Relaxed structures from a DFT study of the reaction O-SiH2I* + H2O → O-SiH2(OH)* + HI (co-reactant's ligand exchange; following O-H* + SiH2I2 → O-SiH2I* + HI; the grafted Si is bonded to one O of the surface) on amorphous SiO2 with 4.1 OH per nm²

They can include metastable forms and reference structures, such as a clean host or a free molecule. Learned potentials proposed many of the starting structures, and made any amorphous part.

A slab (H14O61Si30), relaxed in r2SCAN+rVV10 with the first 34 atoms held:
105
Lattice="12.0481 0 0 -0.1842 12.0409 0 0 0 25" pbc="T T F"
H 6.495 8.504 6
H 1.397 2.37 6.221
H 5.891 4.253 6.189
H 11.44 11.547 6.236
O 0.269 11.59 6.618
O 0.771 2.226 6.933
O 8.161 3.645 7.092
H 10.634 4.226 7.212
Si 6.606 3.958 7.436
Si 6.571 8.685 7.449
Si 0.771 0.764 7.654
O 7.192 10.182 7.744
H 2.94 4.14 7.884
Si 9.444 3.98 8.027
O 5.941 2.668 8.148
O 7.549 7.546 8.092
O 5.076 8.57 8.086
O 2.237 0.405 8.21
O 6.488 5.182 8.481
O 9.145 0.083 8.704
O 11.695 0.874 8.784
O 9.067 5.368 8.81
O 3.884 10.753 8.875
O 9.703 2.679 8.951
Si 7.654 6.183 8.968
Si 7.948 10.878 9
Si 3.326 0.06 9.346
Si 10.2 1.178 9.301
Si 4.285 9.267 9.312
O 8.806 9.659 9.647
O 2.968 8.441 9.835
O 6.863 11.426 10.101
O 5.329 9.28 10.562
O 2.308 11.819 10.685
Si 3.019 4.298 9.329
O 3.015 5.894 9.459
O 4.47 1.165 9.661
Si 5.367 2.514 9.671
O 4.388 3.749 9.988
O 1.81 3.596 10.154
O 7.321 6.418 10.535
Si 2.852 7.02 10.574
O 6.528 2.618 10.814
O 10.357 1.097 10.901
Si 9.197 9.472 11.215
O 1.41 6.778 11.283
O 11.733 3.284 11.548
O 10.684 9.995 11.499
O 4.135 7.03 11.579
Si 1.302 3.313 11.667
O 9.003 7.958 11.71
Si 7.11 11.493 11.705
O 9.044 3.185 11.765
Si 10.454 2.372 11.905
Si 4.963 8.402 11.911
O 7.975 0.862 12.037
Si 7.614 2.434 12.01
Si 7.657 7.082 11.965
Si 2.012 0.28 12.141
O 8.18 10.361 12.103
O 1.948 1.914 12.211
O 0.337 11.781 12.384
O 6.41 8.001 12.487
O 1.7 4.567 12.651
O 5.867 11.333 12.728
Si 1.184 6.117 12.754
Si 11.427 10.568 12.812
O 3.972 9.26 12.851
O 7.939 6.053 13.17
O 2.767 11.626 13.269
O 10.724 1.835 13.397
O 11.725 6.124 13.367
O 0.225 9.31 13.37
O 7.151 2.76 13.525
O 1.971 7.176 13.716
O 10.365 11.223 13.876
Si 3.375 10.278 13.957
Si 1.173 8.45 14.374
Si 5.958 11.288 14.381
Si 10.31 0.696 14.465
H 8.025 10.429 14.525
Si 8.243 6.478 14.726
O 9.711 7.203 14.736
O 8.771 0.952 14.841
Si 7.401 1.864 14.885
Si 11.195 6.596 14.853
O 2.282 9.505 14.882
O 7.135 10.27 14.861
O 4.575 10.69 14.938
O 6.246 0.738 14.956
H 1.481 1.756 15.026
H 7.039 8.361 15.128
O 7.116 7.422 15.358
O 0.158 7.749 15.431
O 8.354 5.133 15.635
O 11.258 0.872 15.761
H 9.272 4.973 15.923
O 11.065 5.337 15.862
H 11.712 4.621 16.005
H 7.559 3.723 16.061
Si 0.602 1.595 16.198
O 7.326 2.78 16.185
O 0.333 3.138 16.738
H 1.192 0.803 17.292
H 0.088 3.235 17.662

A slab (H14O61Si30), relaxed in r2SCAN+rVV10 with the first 34 atoms held:
105
Lattice="12.0481 0 0 -0.1842 12.0409 0 0 0 25" pbc="T T F"
H 6.495 8.504 6
H 1.397 2.37 6.221
H 5.891 4.253 6.189
H 11.44 11.547 6.236
O 0.269 11.59 6.618
O 0.771 2.226 6.933
O 8.161 3.645 7.092
H 10.634 4.226 7.212
Si 6.606 3.958 7.436
Si 6.571 8.685 7.449
Si 0.771 0.764 7.654
O 7.192 10.182 7.744
H 2.94 4.14 7.884
Si 9.444 3.98 8.027
O 5.941 2.668 8.148
O 7.549 7.546 8.092
O 5.076 8.57 8.086
O 2.237 0.405 8.21
O 6.488 5.182 8.481
O 9.145 0.083 8.704
O 11.695 0.874 8.784
O 9.067 5.368 8.81
O 3.884 10.753 8.875
O 9.703 2.679 8.951
Si 7.654 6.183 8.968
Si 7.948 10.878 9
Si 3.326 0.06 9.346
Si 10.2 1.178 9.301
Si 4.285 9.267 9.312
O 8.806 9.659 9.647
O 2.968 8.441 9.835
O 6.863 11.426 10.101
O 5.329 9.28 10.562
O 2.308 11.819 10.685
Si 3.011 4.296 9.33
O 2.998 5.89 9.472
O 4.472 1.166 9.663
Si 5.363 2.519 9.668
O 4.385 3.753 9.986
O 1.81 3.573 10.147
O 7.34 6.416 10.543
Si 2.838 7.023 10.582
O 6.531 2.64 10.806
O 10.356 1.09 10.9
Si 9.193 9.481 11.216
O 1.399 6.791 11.293
O 10.687 9.993 11.471
O 11.748 3.263 11.562
O 4.125 7.036 11.584
O 9.066 3.191 11.745
Si 1.317 3.306 11.67
O 9.005 7.971 11.734
Si 7.108 11.501 11.707
Si 10.466 2.358 11.908
Si 4.958 8.404 11.913
O 7.975 0.875 12.015
Si 7.634 2.449 11.978
Si 7.661 7.09 11.972
Si 2.009 0.283 12.136
O 8.176 10.371 12.101
O 1.97 1.914 12.223
O 0.323 11.802 12.336
O 6.405 7.998 12.482
O 1.719 4.567 12.629
O 5.861 11.383 12.738
Si 1.169 6.103 12.755
Si 11.463 10.554 12.769
O 3.991 9.267 12.87
O 7.943 6.08 13.199
O 11.704 6.105 13.349
O 0.296 9.311 13.289
O 2.735 11.607 13.271
O 10.7 1.812 13.404
O 7.202 2.777 13.51
O 1.955 7.145 13.738
O 10.42 11.176 13.865
Si 3.35 10.271 13.968
Si 10.343 0.637 14.446
Si 1.15 8.432 14.36
Si 5.914 11.371 14.39
O 8.761 0.816 14.773
Si 7.483 1.844 14.826
Si 8.148 6.508 14.765
Si 11.311 6.407 14.931
O 2.275 9.471 14.889
O 7.13 10.415 14.906
O 4.545 10.744 14.938
H 8.004 10.819 14.856
O 6.23 0.831 14.964
O 9.727 6.654 15.02
H 7.306 8.701 14.997
O 7.309 7.767 15.271
O 0.068 7.777 15.371
O 7.524 5.318 15.722
O 11.219 0.796 15.781
H 7.571 3.765 15.944
O 11.8 5.217 15.881
O 7.702 2.794 16.107
H 11.194 4.52 16.198
H 6.859 5.682 16.315
H 9.381 2.997 16.707
O 10.345 3.114 16.833
Si 11.247 1.769 17.102
H 0.578 2.232 17.323
H 10.708 0.993 18.237

A slab (H14O61Si30), relaxed in r2SCAN+rVV10 with the first 34 atoms held:
105
Lattice="12.0481 0 0 -0.1842 12.0409 0 0 0 25" pbc="T T F"
H 6.495 8.504 6
H 1.397 2.37 6.221
H 5.891 4.253 6.189
H 11.44 11.547 6.236
O 0.269 11.59 6.618
O 0.771 2.226 6.933
O 8.161 3.645 7.092
H 10.634 4.226 7.212
Si 6.606 3.958 7.436
Si 6.571 8.685 7.449
Si 0.771 0.764 7.654
O 7.192 10.182 7.744
H 2.94 4.14 7.884
Si 9.444 3.98 8.027
O 5.941 2.668 8.148
O 7.549 7.546 8.092
O 5.076 8.57 8.086
O 2.237 0.405 8.21
O 6.488 5.182 8.481
O 9.145 0.083 8.704
O 11.695 0.874 8.784
O 9.067 5.368 8.81
O 3.884 10.753 8.875
O 9.703 2.679 8.951
Si 7.654 6.183 8.968
Si 7.948 10.878 9
Si 3.326 0.06 9.346
Si 10.2 1.178 9.301
Si 4.285 9.267 9.312
O 8.806 9.659 9.647
O 2.968 8.441 9.835
O 6.863 11.426 10.101
O 5.329 9.28 10.562
O 2.308 11.819 10.685
Si 3.01 4.296 9.331
O 2.993 5.89 9.474
O 4.471 1.167 9.663
Si 5.362 2.52 9.667
O 4.385 3.755 9.985
O 1.81 3.572 10.147
O 7.34 6.413 10.543
Si 2.837 7.024 10.584
O 6.53 2.642 10.805
O 10.356 1.09 10.9
Si 9.195 9.478 11.216
O 1.399 6.795 11.299
O 10.689 9.988 11.472
O 11.747 3.265 11.561
O 4.125 7.036 11.585
O 9.066 3.191 11.746
Si 1.315 3.307 11.671
O 9.003 7.969 11.734
Si 7.11 11.501 11.706
Si 10.466 2.358 11.908
Si 4.957 8.404 11.913
O 7.975 0.876 12.013
Si 7.634 2.449 11.978
Si 7.659 7.089 11.972
Si 2.009 0.284 12.137
O 8.18 10.372 12.101
O 1.968 1.915 12.224
O 0.324 11.8 12.336
O 6.406 8 12.48
O 1.716 4.569 12.631
O 5.866 11.38 12.74
Si 1.169 6.106 12.762
Si 11.465 10.551 12.769
O 3.99 9.269 12.869
O 7.934 6.078 13.202
O 0.302 9.309 13.287
O 2.74 11.612 13.271
O 10.702 1.811 13.403
O 11.706 6.112 13.359
O 7.201 2.776 13.509
O 1.96 7.147 13.743
O 10.422 11.174 13.864
Si 3.354 10.274 13.967
Si 10.343 0.634 14.444
Si 1.157 8.436 14.362
Si 5.918 11.368 14.391
O 8.761 0.814 14.769
Si 7.481 1.84 14.824
Si 8.143 6.526 14.762
Si 11.297 6.438 14.934
O 2.279 9.478 14.89
O 7.132 10.411 14.911
O 4.549 10.742 14.939
H 8.009 10.808 14.853
O 6.23 0.828 14.964
O 9.72 6.743 14.989
H 7.282 8.698 15.02
O 7.266 7.758 15.272
O 0.078 7.789 15.38
O 7.578 5.319 15.733
O 11.218 0.794 15.78
H 7.58 3.762 15.936
O 11.741 5.25 15.906
O 7.696 2.79 16.106
H 11.142 4.536 16.197
H 6.985 5.683 16.399
H 9.364 2.986 16.697
O 10.328 3.111 16.822
Si 11.242 1.776 17.095
H 0.57 2.25 17.312
H 10.71 1 18.236
